Relaxed point defects in Ag3Sn (Pmmn)

Each is one defect in a periodic cell, named by the atoms that it adds and removes. Nearby atoms may have rearranged, and its site needn't be the most stable one. Unless it was free, the lattice is the bulk crystal's, which may come from another functional.

Ir in place of one Ag atom (Ag35IrSn12), relaxed in r2SCAN:
48
Lattice="-4.8015 -6.0046 -5.2186 -4.8015 -6.0046 5.2186 -14.4044 0 0" pbc="T T T"
Sn -18.019 -7.402 -3.99
Ag -15.57 -5.994 -3.489
Ag -10.805 -5.99 -3.484
Ag -6.039 -5.963 -3.47
Ag -13.199 -9.027 -1.785
Ag -13.201 -5.969 -1.784
Ag -8.416 -5.983 -1.755
Ag -13.225 -3.006 -1.763
Ag -8.397 -3.025 -1.763
Ag -3.579 -2.924 -1.796
Ag -18.009 -9.107 -1.725
Ag -8.409 -9.028 -1.734
Ir -17.992 -5.94 -1.633
Ag -20.416 -7.538 -0.971
Ag -15.582 -7.546 -0.985
Sn -20.427 -10.538 -0.889
Sn -15.591 -10.528 -0.888
Sn -10.801 -10.509 -0.889
Ag -10.815 -7.5 -0.931
Sn -15.737 -4.571 -0.945
Sn -5.837 -4.573 -0.931
Sn -10.825 -4.479 -0.906
Ag -10.855 -1.515 -0.863
Ag -6 -1.522 -0.898
Ag -15.557 -1.529 -0.824
Sn -17.997 -7.382 0.713
Sn -13.226 -7.495 0.835
Sn -8.381 -7.496 0.83
Ag -18.006 -10.491 0.878
Ag -13.211 -10.495 0.905
Ag -13.244 -4.498 0.882
Ag -8.352 -4.531 0.877
Sn -8.411 -1.513 0.882
Sn -3.592 -1.497 0.909
Ag -8.397 -10.477 0.976
Ag -3.605 -4.471 0.986
Ag -15.641 -8.965 1.738
Ag -10.798 -6.024 1.74
Ag -15.609 -3.042 1.734
Ag -10.803 -3.049 1.72
Ag -6.006 -2.997 1.742
Ag -20.35 -8.952 1.755
Ag -10.825 -8.969 1.755
Ag -15.605 -6.039 1.789
Ag -6.001 -6.041 1.798
Ag -13.191 -6.05 3.447
Ag -18.017 -6.039 3.518
Ag -8.406 -6.005 3.464

Ir in place of one Sn atom (Ag36IrSn11), relaxed in r2SCAN:
48
Lattice="-4.8015 -6.0046 -5.2186 -4.8015 -6.0046 5.2186 -14.4044 0 0" pbc="T T T"
Ag -15.609 -5.983 -3.461
Ag -10.804 -6.016 -3.452
Ag -6.002 -5.996 -3.453
Ag -18.015 -8.995 -1.76
Ag -13.199 -9.04 -1.771
Ag -18.01 -5.971 -1.771
Ag -13.194 -6.016 -1.76
Ag -13.228 -3.009 -1.776
Ag -8.391 -3.007 -1.778
Ag -3.587 -2.931 -1.83
Ag -8.401 -8.98 -1.665
Ag -8.404 -6.031 -1.665
Sn -20.409 -10.484 -0.869
Sn -15.592 -10.523 -0.881
Sn -10.811 -10.498 -0.879
Ag -15.605 -7.506 -0.928
Ag -10.744 -7.513 -0.853
Ag -6.061 -7.498 -0.853
Sn -15.617 -4.488 -0.881
Sn -10.8 -4.527 -0.869
Sn -5.994 -4.513 -0.879
Ag -10.803 -1.501 -0.901
Ag -6.008 -1.518 -0.901
Ag -1.195 -1.484 -0.901
Ag -18.01 -10.509 0.908
Ag -13.191 -10.533 0.918
Ag -8.403 -10.396 0.891
Sn -18 -7.498 0.861
Sn -13.21 -7.513 0.861
Ir -8.403 -7.506 0.864
Ag -8.402 -4.616 0.891
Ag -13.199 -4.502 0.908
Ag -3.614 -4.478 0.918
Sn -13.204 -1.464 0.883
Sn -8.403 -1.538 0.883
Sn -3.601 -1.501 0.94
Ag -10.748 -8.966 1.734
Ag -20.456 -8.936 1.73
Ag -10.753 -6.075 1.73
Ag -6.057 -6.045 1.734
Ag -15.6 -9.011 1.763
Ag -15.609 -6.001 1.763
Ag -15.604 -2.991 1.767
Ag -10.799 -3.024 1.758
Ag -6.002 -3.011 1.766
Ag -8.416 -6.076 3.389
Ag -18.017 -6 3.441
Ag -13.18 -5.998 3.443
